Relaxed structures from a DFT study of Mn on Cu's site at the 1/2⟨110⟩ edge dislocation in Cu (Fm-3m)

They can include metastable forms and reference structures, such as a clean host or a free molecule. Learned potentials proposed many of the starting structures, and made any amorphous part.

The defect in the dipole's cell (Cu743Mn, net moment 3.8 μB), relaxed in PBEsol with the first 506 atoms held:
744
Lattice="39.2928 0 0 0.0652 24.6673 2.1821 0 0 8.7284" pbc="T T T"
Cu 5.089 1.185 0.643
Cu 7.713 1.241 0.63
Cu 12.999 1.242 0.629
Cu 15.63 1.194 0.639
Cu 10.354 1.254 0.627
Cu 18.799 7.198 0.646
Cu 23.487 0.863 0.704
Cu 20.872 0.974 0.684
Cu 18.251 1.096 0.66
Cu 4.413 7.314 0.707
Cu 16.393 7.328 0.745
Cu 6.801 7.376 0.841
Cu 14.007 7.36 0.882
Cu 9.194 7.347 0.952
Cu 11.606 7.337 0.968
Cu 11.69 3.262 1.247
Cu 1.09 3.043 1.344
Cu 19.637 3.057 1.338
Cu 3.714 3.163 1.313
Cu 6.355 3.248 1.277
Cu 14.358 3.248 1.267
Cu 17.007 3.177 1.303
Cu 9.016 3.266 1.251
Cu 25.071 9.005 1.345
Cu 27.552 8.967 1.328
Cu 30.038 8.955 1.322
Cu 32.524 8.962 1.328
Cu 35.009 8.998 1.342
Cu 27.433 2.8 1.384
Cu 22.25 2.94 1.364
Cu 24.846 2.852 1.379
Cu 22.6 9.085 1.366
Cu 37.483 9.075 1.36
Cu 0.648 9.191 1.385
Cu 20.147 9.207 1.397
Cu 3.089 9.328 1.43
Cu 17.708 9.346 1.448
Cu 22.742 15.31 1.433
Cu 5.526 9.432 1.498
Cu 15.269 9.433 1.52
Cu 20.303 15.45 1.482
Cu 5.437 15.64 1.531
Cu 15.375 15.643 1.532
Cu 17.848 15.568 1.511
Cu 7.921 15.679 1.546
Cu 12.893 15.679 1.548
Cu 10.399 9.442 1.607
Cu 12.832 9.444 1.587
Cu 7.966 9.455 1.571
Cu 10.407 15.689 1.554
Cu 10.356 5.27 1.825
Cu 13.034 5.269 1.841
Cu 4.961 5.233 1.935
Cu 15.742 5.24 1.909
Cu 7.671 5.276 1.856
Cu 21.044 5.02 2.031
Cu 38.989 5.01 2.039
Cu 2.3 5.124 2.001
Cu 18.425 5.138 1.986
Cu 28.745 4.833 2.072
Cu 31.298 4.831 2.073
Cu 23.625 4.925 2.056
Cu 26.189 4.862 2.068
Cu 33.853 4.858 2.071
Cu 36.414 4.918 2.061
Cu 23.883 11.112 2.106
Cu 26.346 11.054 2.075
Cu 21.429 11.22 2.137
Cu 24.061 17.325 2.143
Cu 1.818 11.341 2.164
Cu 18.982 11.357 2.171
Cu 4.266 11.46 2.203
Cu 6.72 11.522 2.248
Cu 16.533 11.468 2.212
Cu 21.652 17.459 2.234
Cu 24.803 23.457 2.235
Cu 22.181 23.559 2.213
Cu 19.561 23.681 2.189
Cu 3.9 23.779 2.171
Cu 16.947 23.789 2.17
Cu 6.506 23.856 2.16
Cu 9.114 23.892 2.158
Cu 11.727 23.894 2.159
Cu 14.338 23.862 2.16
Cu 9.175 11.532 2.286
Cu 11.625 11.528 2.291
Cu 14.078 11.518 2.26
Cu 19.193 17.585 2.266
Cu 6.636 17.729 2.274
Cu 14.188 17.732 2.275
Cu 16.699 17.677 2.273
Cu 9.154 17.755 2.276
Cu 11.671 17.755 2.277
Cu 3.779 1.138 2.835
Cu 6.399 1.22 2.817
Cu 14.316 1.224 2.814
Cu 16.941 1.15 2.831
Cu 9.031 1.251 2.81
Cu 11.678 1.251 2.809
Cu 24.998 6.94 2.784
Cu 27.512 6.899 2.781
Cu 30.03 6.886 2.78
Cu 32.547 6.896 2.782
Cu 35.064 6.934 2.784
Cu 22.495 7.017 2.787
Cu 37.572 7.008 2.784
Cu 0.765 7.115 2.794
Cu 20.02 7.13 2.805
Cu 3.209 7.248 2.841
Cu 25.143 13.148 2.826
Cu 24.791 0.82 2.893
Cu 22.18 0.915 2.877
Cu 19.562 1.036 2.854
Cu 17.591 7.269 2.869
Cu 22.69 13.235 2.871
Cu 20.244 13.369 2.907
Cu 3.01 13.484 2.937
Cu 17.794 13.494 2.938
Cu 5.608 7.36 2.953
Cu 15.2 7.36 2.996
Cu 5.47 13.57 2.965
Cu 7.936 13.607 2.993
Cu 10.403 13.612 3.007
Cu 12.869 13.604 2.997
Cu 15.334 13.572 2.97
Cu 20.692 19.578 3.042
Cu 18.099 19.684 3.009
Cu 5.306 19.753 2.991
Cu 7.864 19.8 2.985
Cu 10.417 19.815 2.985
Cu 12.971 19.803 2.987
Cu 15.529 19.76 2.993
Cu 12.81 7.347 3.118
Cu 7.995 7.365 3.088
Cu 23.334 19.458 3.099
Cu 10.399 7.336 3.155
Cu 7.683 3.263 3.444
Cu 10.353 3.264 3.428
Cu 13.026 3.259 3.437
Cu 20.946 2.996 3.534
Cu 2.4 3.104 3.512
Cu 18.324 3.12 3.504
Cu 5.032 3.214 3.477
Cu 15.685 3.222 3.467
Cu 23.833 9.04 3.537
Cu 26.311 8.982 3.518
Cu 28.795 8.958 3.506
Cu 31.281 8.956 3.506
Cu 33.767 8.975 3.517
Cu 36.248 9.031 3.533
Cu 26.14 2.821 3.565
Cu 23.549 2.892 3.555
Cu 21.371 9.142 3.562
Cu 38.715 9.129 3.553
Cu 1.87 9.259 3.587
Cu 18.926 9.278 3.602
Cu 4.307 9.389 3.643
Cu 23.96 15.253 3.582
Cu 21.523 15.38 3.643
Cu 14.05 9.445 3.74
Cu 16.489 9.4 3.664
Cu 6.747 9.452 3.719
Cu 19.077 15.513 3.68
Cu 4.199 15.605 3.705
Cu 16.613 15.611 3.704
Cu 6.678 15.664 3.721
Cu 9.164 15.687 3.733
Cu 11.65 15.686 3.735
Cu 14.135 15.665 3.723
Cu 22.108 21.536 3.732
Cu 19.487 21.659 3.703
Cu 6.545 21.821 3.673
Cu 14.296 21.827 3.674
Cu 16.885 21.76 3.683
Cu 9.128 21.856 3.671
Cu 11.711 21.858 3.672
Cu 9.183 9.448 3.778
Cu 11.615 9.441 3.786
Cu 9.018 5.274 4.016
Cu 11.693 5.269 4.009
Cu 17.093 5.196 4.133
Cu 6.315 5.265 4.074
Cu 14.385 5.262 4.051
Cu 24.909 4.889 4.246
Cu 35.132 4.884 4.25
Cu 22.338 4.968 4.228
Cu 37.699 4.961 4.234
Cu 0.993 5.065 4.204
Cu 19.741 5.077 4.194
Cu 3.622 5.183 4.154
Cu 27.579 11.041 4.244
Cu 27.468 4.844 4.253
Cu 30.021 4.828 4.255
Cu 32.575 4.841 4.255
Cu 25.114 11.077 4.273
Cu 22.654 11.16 4.304
Cu 20.205 11.288 4.336
Cu 5.203 23.822 4.347
Cu 15.642 23.831 4.346
Cu 7.809 23.879 4.34
Cu 10.42 23.897 4.341
Cu 13.033 23.882 4.341
Cu 3.041 11.406 4.365
Cu 17.758 11.419 4.373
Cu 5.492 11.499 4.407
Cu 15.305 11.501 4.418
Cu 22.862 17.388 4.38
Cu 20.428 17.526 4.438
Cu 23.492 23.503 4.407
Cu 20.87 23.62 4.383
Cu 18.253 23.739 4.361
Cu 7.948 11.531 4.452
Cu 10.4 11.53 4.475
Cu 12.851 11.526 4.461
Cu 17.949 17.636 4.453
Cu 5.379 17.704 4.455
Cu 7.895 17.745 4.457
Cu 12.93 17.747 4.459
Cu 15.445 17.709 4.456
Cu 10.413 17.758 4.459
Cu 20.872 0.974 5.048
Cu 18.251 1.096 5.024
Cu 5.089 1.185 5.007
Cu 7.713 1.241 4.994
Cu 12.999 1.242 4.993
Cu 15.63 1.194 5.003
Cu 10.354 1.254 4.991
Cu 26.254 6.915 4.964
Cu 28.771 6.889 4.962
Cu 31.288 6.888 4.963
Cu 33.806 6.911 4.966
Cu 23.744 6.974 4.967
Cu 36.32 6.966 4.966
Cu 21.253 7.069 4.975
Cu 38.819 7.058 4.969
Cu 1.993 7.179 4.992
Cu 18.799 7.198 5.011
Cu 23.916 13.183 5.031
Cu 23.487 0.863 5.068
Cu 4.413 7.314 5.071
Cu 16.393 7.328 5.109
Cu 21.467 13.3 5.072
Cu 19.02 13.436 5.105
Cu 4.239 13.533 5.133
Cu 16.565 13.54 5.136
Cu 6.801 7.376 5.206
Cu 14.007 7.36 5.246
Cu 6.703 13.594 5.162
Cu 9.17 13.612 5.185
Cu 11.636 13.61 5.187
Cu 14.101 13.593 5.167
Cu 22.005 19.517 5.248
Cu 19.391 19.634 5.205
Cu 16.812 19.727 5.182
Cu 6.586 19.781 5.169
Cu 9.141 19.811 5.166
Cu 11.694 19.812 5.167
Cu 14.249 19.785 5.171
Cu 9.194 7.347 5.316
Cu 11.606 7.337 5.332
Cu 6.355 3.248 5.641
Cu 14.358 3.248 5.632
Cu 9.016 3.266 5.615
Cu 11.69 3.262 5.612
Cu 27.433 2.8 5.749
Cu 22.25 2.94 5.728
Cu 24.846 2.852 5.743
Cu 1.09 3.043 5.708
Cu 19.637 3.057 5.702
Cu 3.714 3.163 5.677
Cu 17.007 3.177 5.668
Cu 25.071 9.005 5.709
Cu 27.552 8.967 5.693
Cu 30.038 8.955 5.686
Cu 32.524 8.962 5.692
Cu 35.009 8.998 5.707
Cu 22.6 9.085 5.73
Cu 37.483 9.075 5.724
Cu 0.648 9.191 5.75
Cu 20.147 9.207 5.761
Cu 3.089 9.328 5.794
Cu 17.708 9.346 5.812
Cu 22.742 15.31 5.798
Cu 20.303 15.45 5.846
Cu 5.526 9.432 5.862
Cu 15.269 9.433 5.884
Cu 7.966 9.455 5.936
Cu 5.437 15.64 5.896
Cu 15.375 15.643 5.896
Cu 17.848 15.568 5.875
Cu 7.921 15.679 5.91
Cu 10.407 15.689 5.918
Cu 12.893 15.679 5.912
Cu 23.424 21.477 5.933
Cu 20.795 21.598 5.898
Cu 18.184 21.713 5.874
Cu 5.251 21.791 5.859
Cu 7.837 21.843 5.854
Cu 13.003 21.847 5.855
Cu 15.589 21.798 5.86
Cu 10.42 21.861 5.854
Cu 10.399 9.442 5.971
Cu 12.832 9.444 5.951
Cu 7.671 5.276 6.22
Cu 10.356 5.27 6.189
Cu 13.034 5.268 6.205
Cu 18.425 5.138 6.35
Cu 4.961 5.233 6.299
Cu 15.742 5.24 6.273
Cu 28.745 4.833 6.436
Cu 31.298 4.831 6.437
Cu 23.625 4.925 6.421
Cu 26.189 4.862 6.432
Cu 33.853 4.858 6.435
Cu 36.414 4.918 6.425
Cu 21.044 5.02 6.395
Cu 38.989 5.01 6.403
Cu 2.3 5.124 6.365
Cu 26.346 11.054 6.439
Cu 23.883 11.112 6.471
Cu 21.429 11.22 6.501
Cu 1.818 11.341 6.528
Cu 18.982 11.357 6.535
Cu 24.061 17.325 6.507
Cu 3.9 23.779 6.536
Cu 16.947 23.789 6.534
Cu 6.506 23.856 6.524
Cu 9.114 23.892 6.523
Cu 11.727 23.894 6.523
Cu 14.338 23.862 6.525
Cu 4.266 11.46 6.567
Cu 6.72 11.522 6.612
Cu 9.175 11.532 6.65
Cu 14.078 11.518 6.624
Cu 16.533 11.468 6.577
Cu 21.652 17.459 6.599
Cu 19.193 17.585 6.631
Cu 6.636 17.729 6.638
Cu 14.188 17.732 6.639
Cu 16.699 17.677 6.637
Cu 9.154 17.755 6.641
Cu 11.671 17.755 6.642
Cu 24.803 23.457 6.599
Cu 22.181 23.559 6.577
Cu 19.561 23.681 6.553
Cu 11.625 11.528 6.655
Cu 24.998 6.94 7.148
Cu 27.512 6.899 7.145
Cu 30.03 6.886 7.144
Cu 32.547 6.896 7.146
Cu 35.064 6.934 7.148
Cu 37.572 7.008 7.148
Cu 22.18 0.915 7.241
Cu 19.562 1.036 7.218
Cu 3.779 1.138 7.199
Cu 6.399 1.22 7.181
Cu 14.316 1.224 7.178
Cu 16.941 1.15 7.195
Cu 9.031 1.251 7.173
Cu 11.678 1.251 7.173
Cu 22.495 7.017 7.151
Cu 0.765 7.115 7.157
Cu 20.02 7.13 7.168
Cu 3.209 7.248 7.204
Cu 17.591 7.269 7.233
Cu 25.143 13.148 7.19
Cu 22.69 13.235 7.235
Cu 24.791 0.82 7.256
Cu 5.608 7.36 7.316
Cu 20.244 13.369 7.271
Cu 3.01 13.484 7.302
Cu 17.794 13.494 7.303
Cu 5.47 13.57 7.33
Cu 15.334 13.572 7.334
Cu 7.864 19.8 7.349
Cu 10.417 19.815 7.349
Cu 15.2 7.36 7.36
Cu 7.936 13.607 7.357
Cu 10.403 13.612 7.371
Cu 12.869 13.604 7.362
Cu 20.692 19.578 7.406
Cu 18.099 19.684 7.374
Cu 5.306 19.753 7.355
Cu 12.971 19.803 7.351
Cu 15.529 19.76 7.357
Cu 10.399 7.336 7.519
Cu 12.809 7.347 7.482
Cu 7.995 7.365 7.452
Cu 23.334 19.458 7.463
Cu 5.032 3.214 7.841
Cu 15.685 3.222 7.83
Cu 7.683 3.263 7.808
Cu 10.353 3.264 7.792
Cu 13.026 3.259 7.801
Cu 26.14 2.821 7.929
Cu 23.549 2.892 7.919
Cu 20.946 2.996 7.898
Cu 2.4 3.104 7.875
Cu 18.324 3.12 7.868
Cu 23.833 9.04 7.901
Cu 26.311 8.982 7.882
Cu 28.795 8.958 7.869
Cu 31.281 8.956 7.869
Cu 33.767 8.975 7.881
Cu 36.248 9.031 7.896
Cu 21.371 9.142 7.926
Cu 38.715 9.129 7.917
Cu 23.96 15.253 7.947
Cu 1.87 9.259 7.951
Cu 18.926 9.278 7.965
Cu 4.307 9.389 8.007
Cu 16.489 9.4 8.028
Cu 21.523 15.379 8.007
Cu 19.077 15.513 8.045
Cu 6.545 21.821 8.037
Cu 14.296 21.827 8.038
Cu 16.885 21.76 8.048
Cu 9.128 21.856 8.036
Cu 11.711 21.858 8.036
Cu 9.183 9.448 8.142
Cu 14.05 9.445 8.104
Cu 6.747 9.452 8.083
Cu 4.199 15.605 8.07
Cu 16.613 15.611 8.069
Cu 6.678 15.664 8.086
Cu 9.164 15.687 8.098
Cu 11.65 15.686 8.099
Cu 14.135 15.665 8.088
Cu 22.108 21.536 8.097
Cu 19.487 21.659 8.067
Cu 11.615 9.441 8.15
Cu 6.315 5.265 8.438
Cu 9.018 5.274 8.38
Cu 11.693 5.269 8.373
Cu 14.385 5.262 8.414
Cu 3.622 5.183 8.518
Cu 17.093 5.196 8.497
Cu 27.468 4.844 8.616
Cu 30.021 4.828 8.618
Cu 32.575 4.841 8.619
Cu 24.909 4.889 8.609
Cu 35.132 4.884 8.613
Cu 22.338 4.968 8.592
Cu 37.699 4.961 8.597
Cu 0.993 5.065 8.568
Cu 19.741 5.077 8.558
Cu 27.579 11.041 8.608
Cu 25.114 11.077 8.637
Cu 22.654 11.16 8.668
Cu 20.205 11.288 8.699
Cu 3.041 11.406 8.729
Cu 17.758 11.419 8.737
Cu 22.862 17.388 8.744
Cu 20.87 23.62 8.748
Cu 18.253 23.739 8.725
Cu 5.203 23.822 8.711
Cu 15.642 23.831 8.711
Cu 7.809 23.879 8.705
Cu 10.42 23.897 8.706
Cu 13.033 23.882 8.706
Cu 5.492 11.499 8.771
Cu 7.948 11.531 8.816
Cu 10.4 11.53 8.839
Cu 12.851 11.526 8.825
Cu 15.305 11.501 8.782
Cu 20.428 17.526 8.803
Cu 17.949 17.636 8.818
Cu 5.379 17.704 8.82
Cu 7.895 17.745 8.822
Cu 12.93 17.747 8.823
Cu 15.445 17.709 8.821
Cu 10.413 17.758 8.824
Cu 23.492 23.503 8.771
Cu 26.254 6.915 9.328
Cu 28.771 6.889 9.326
Cu 31.288 6.888 9.327
Cu 33.806 6.911 9.329
Cu 23.744 6.974 9.331
Cu 36.32 6.966 9.33
Cu 21.253 7.069 9.338
Cu 38.819 7.058 9.332
Cu 1.993 7.179 9.356
Cu 23.916 13.183 9.396
Cu 21.467 13.3 9.436
Cu 19.02 13.436 9.47
Cu 4.239 13.533 9.498
Cu 16.565 13.54 9.501
Cu 6.703 13.594 9.527
Cu 9.17 13.612 9.549
Cu 14.101 13.593 9.532
Cu 16.812 19.727 9.546
Cu 6.586 19.781 9.534
Cu 9.141 19.811 9.531
Cu 11.694 19.812 9.532
Cu 14.249 19.785 9.536
Cu 11.636 13.61 9.552
Cu 22.005 19.517 9.613
Cu 19.391 19.634 9.57
Cu 18.184 21.713 10.239
Cu 5.251 21.791 10.224
Cu 7.837 21.843 10.218
Cu 13.003 21.847 10.22
Cu 15.589 21.798 10.224
Cu 10.42 21.861 10.219
Cu 23.424 21.477 10.297
Cu 20.795 21.598 10.263
Cu 26.095 0.787 0.714
Cu 28.707 0.751 0.714
Cu 31.319 0.75 0.715
Cu 33.928 0.785 0.712
Cu 36.534 0.858 0.703
Cu 39.145 0.964 0.685
Cu 2.47 1.083 0.664
Cu 30.016 2.783 1.385
Cu 32.599 2.798 1.385
Cu 35.184 2.847 1.38
Cu 37.776 2.932 1.366
Cu 25.179 15.216 1.362
Cu 34.924 15.196 1.374
Cu 37.36 15.307 1.444
Cu 0.507 15.441 1.488
Cu 2.963 15.559 1.514
Cu 28.844 17.305 1.914
Cu 31.255 17.3 1.917
Cu 33.64 17.229 2.012
Cu 26.447 17.282 2.007
Cu 28.811 11.034 2.053
Cu 31.277 11.03 2.054
Cu 33.745 11.044 2.076
Cu 36.21 11.101 2.104
Cu 38.665 11.208 2.132
Cu 36.027 17.33 2.169
Cu 38.452 17.454 2.246
Cu 27.431 23.405 2.245
Cu 30.078 23.388 2.245
Cu 32.718 23.402 2.242
Cu 35.345 23.456 2.229
Cu 37.964 23.552 2.211
Cu 1.29 23.671 2.19
Cu 1.626 17.575 2.271
Cu 4.124 17.669 2.273
Cu 27.597 13.119 2.782
Cu 30.048 13.113 2.764
Cu 32.499 13.107 2.786
Cu 34.956 13.133 2.831
Cu 27.4 0.765 2.898
Cu 30.009 0.752 2.899
Cu 32.624 0.762 2.897
Cu 35.231 0.815 2.891
Cu 37.842 0.913 2.879
Cu 1.162 1.024 2.858
Cu 37.409 13.225 2.871
Cu 0.561 13.358 2.908
Cu 0.161 19.569 3.037
Cu 2.742 19.674 3.007
Cu 36.827 19.459 3.087
Cu 26.035 19.385 3.181
Cu 28.724 19.375 3.227
Cu 31.4 19.373 3.227
Mn 34.117 19.359 3.17
Cu 39.079 2.987 3.539
Cu 26.4 15.2 3.506
Cu 28.835 15.202 3.456
Cu 31.266 15.196 3.459
Cu 33.701 15.177 3.518
Cu 28.723 2.789 3.567
Cu 31.308 2.786 3.567
Cu 33.891 2.819 3.565
Cu 36.478 2.885 3.556
Cu 36.144 15.238 3.593
Cu 38.579 15.374 3.65
Cu 1.734 15.504 3.685
Cu 38.043 21.535 3.73
Cu 1.361 21.65 3.703
Cu 3.958 21.751 3.683
Cu 24.744 21.43 3.77
Cu 27.399 21.387 3.8
Cu 30.068 21.384 3.81
Cu 32.732 21.393 3.801
Cu 35.415 21.44 3.768
Cu 27.643 17.293 4.131
Cu 30.053 17.307 4.085
Cu 32.462 17.284 4.142
Cu 30.044 11.031 4.232
Cu 32.511 11.034 4.246
Cu 34.978 11.065 4.273
Cu 37.439 11.149 4.3
Cu 0.596 11.274 4.329
Cu 34.85 17.244 4.297
Cu 25.255 17.288 4.258
Cu 37.242 17.386 4.397
Cu 0.389 17.518 4.444
Cu 26.115 23.426 4.424
Cu 28.75 23.397 4.429
Cu 31.389 23.402 4.431
Cu 34.033 23.424 4.418
Cu 36.663 23.508 4.406
Cu 39.276 23.613 4.383
Cu 2.596 23.728 4.363
Cu 2.872 17.627 4.455
Cu 2.471 1.083 5.029
Cu 26.37 13.128 4.984
Cu 28.823 13.116 4.95
Cu 31.274 13.111 4.952
Cu 33.727 13.114 4.99
Cu 36.184 13.17 5.035
Cu 31.321 0.749 5.078
Cu 26.095 0.788 5.079
Cu 28.705 0.752 5.08
Cu 33.928 0.784 5.074
Cu 36.533 0.856 5.066
Cu 39.146 0.964 5.051
Cu 38.631 13.29 5.072
Cu 1.785 13.424 5.106
Cu 38.148 19.511 5.238
Cu 1.453 19.624 5.204
Cu 4.025 19.718 5.18
Cu 24.679 19.411 5.322
Cu 35.492 19.396 5.32
Cu 27.387 19.376 5.395
Cu 30.059 19.374 5.412
Cu 32.731 19.369 5.408
Cu 30.05 15.202 5.631
Cu 30.017 2.783 5.749
Cu 32.599 2.797 5.749
Cu 35.184 2.846 5.744
Cu 37.776 2.932 5.73
Cu 25.18 15.216 5.727
Cu 27.618 15.198 5.657
Cu 32.483 15.187 5.665
Cu 34.924 15.191 5.747
Cu 37.36 15.304 5.806
Cu 0.507 15.442 5.852
Cu 2.964 15.559 5.878
Cu 34.08 21.383 5.949
Cu 36.729 21.473 5.927
Cu 0.058 21.593 5.899
Cu 2.661 21.704 5.875
Cu 26.069 21.4 5.969
Cu 28.732 21.384 5.991
Cu 31.4 21.382 5.99
Cu 28.844 17.305 6.277
Cu 31.255 17.298 6.282
Cu 28.811 11.034 6.417
Cu 31.277 11.031 6.418
Cu 33.745 11.044 6.44
Cu 26.447 17.281 6.371
Cu 33.651 17.266 6.389
Cu 36.21 11.101 6.468
Cu 38.665 11.208 6.496
Cu 36.041 17.315 6.534
Cu 38.456 17.454 6.611
Cu 1.627 17.576 6.635
Cu 4.124 17.669 6.637
Cu 27.43 23.406 6.611
Cu 30.072 23.393 6.613
Cu 32.721 23.397 6.603
Cu 35.344 23.45 6.591
Cu 37.966 23.553 6.576
Cu 1.291 23.672 6.556
Cu 27.597 13.118 7.146
Cu 30.048 13.113 7.128
Cu 37.838 0.907 7.241
Cu 1.161 1.024 7.222
Cu 32.5 13.109 7.151
Cu 34.956 13.132 7.198
Cu 37.408 13.227 7.237
Cu 30.014 0.745 7.26
Cu 27.4 0.765 7.262
Cu 32.625 0.76 7.26
Cu 35.23 0.814 7.255
Cu 0.561 13.359 7.272
Cu 0.156 19.57 7.402
Cu 2.741 19.674 7.372
Cu 26.035 19.384 7.545
Cu 34.117 19.373 7.53
Cu 36.831 19.451 7.451
Cu 28.729 19.375 7.593
Cu 31.39 19.368 7.592
Cu 28.833 15.201 7.819
Cu 31.264 15.193 7.822
Cu 28.725 2.787 7.931
Cu 31.308 2.785 7.931
Cu 33.891 2.818 7.929
Cu 36.478 2.885 7.92
Cu 39.077 2.985 7.902
Cu 26.399 15.2 7.871
Cu 33.701 15.186 7.883
Cu 36.143 15.243 7.96
Cu 38.578 15.374 8.015
Cu 1.733 15.504 8.049
Cu 3.958 21.751 8.048
Cu 24.744 21.43 8.134
Cu 32.748 21.374 8.149
Cu 35.403 21.423 8.117
Cu 38.038 21.531 8.094
Cu 1.361 21.65 8.068
Cu 27.399 21.387 8.165
Cu 30.071 21.381 8.176
Cu 30.048 17.306 8.449
Cu 27.642 17.293 8.496
Cu 32.452 17.274 8.502
Cu 30.043 11.029 8.596
Cu 32.511 11.033 8.61
Cu 34.978 11.064 8.638
Cu 25.254 17.288 8.622
Cu 34.841 17.274 8.643
Cu 37.439 11.149 8.664
Cu 0.596 11.274 8.693
Cu 39.274 23.611 8.748
Cu 2.596 23.728 8.727
Cu 37.239 17.385 8.763
Cu 0.389 17.518 8.81
Cu 2.872 17.626 8.819
Cu 26.114 23.426 8.789
Cu 28.752 23.395 8.794
Cu 31.402 23.389 8.79
Cu 34.033 23.422 8.777
Cu 36.653 23.497 8.766
Cu 26.37 13.128 9.349
Cu 28.822 13.116 9.315
Cu 31.27 13.104 9.315
Cu 33.728 13.113 9.353
Cu 36.185 13.172 9.399
Cu 38.632 13.291 9.437
Cu 1.784 13.424 9.47
Cu 4.025 19.718 9.544
Cu 38.145 19.51 9.608
Cu 1.452 19.624 9.566
Cu 24.679 19.411 9.686
Cu 32.754 19.359 9.732
Cu 35.487 19.407 9.65
Cu 27.387 19.376 9.757
Cu 30.062 19.373 9.782
Cu 27.617 15.199 10.022
Cu 30.048 15.202 9.996
Cu 32.476 15.17 10.024
Cu 2.66 21.703 10.239
Cu 26.069 21.4 10.333
Cu 31.416 21.373 10.349
Cu 34.077 21.398 10.318
Cu 36.72 21.473 10.29
Cu 0.054 21.591 10.262
Cu 28.735 21.382 10.355
